Relaxed structures from a DFT study of gaseous La(NH2)2; name: diamidolanthanum

They can include metastable forms and fragments. An ion may have rearranged or come apart. Learned potentials proposed many of the starting structures.

The neutral form of La(NH2)2 (4 H, 1 La and 2 N atoms, doublet), relaxed in ωB97X-D3(BJ):
7
pbc="F F F"
La 0.325 0.875 -0.837
N 1.845 -0.419 0.264
H 2.858 -0.367 0.18
H 1.664 -1.16 0.935
N -1.84 0.433 -0.278
H -2.184 -0.243 0.398
H -2.668 0.882 -0.662

The cation of La(NH2)2 (4 H, 1 La and 2 N atoms, charge +1, singlet), relaxed in ωB97X-D3(BJ):
7
pbc="F F F"
La 0.393 0.654 -1.107
N 1.71 -0.384 0.339
H 2.723 -0.486 0.339
H 1.39 -0.875 1.173
N -1.69 0.417 -0.394
H -1.966 -0.085 0.449
H -2.559 0.76 -0.799

The anion of La(NH2)2 (4 H, 1 La and 2 N atoms, charge -1, singlet), relaxed in ωB97X-D3(BJ):
7
pbc="F F F"
La -0.32 -0.168 1.18
N -1.879 -0.074 -0.531
H -1.755 0.043 -1.531
H -2.883 -0.15 -0.376
N 1.884 0.077 0.509
H 2.284 0.26 -0.406
H 2.67 0.011 1.155
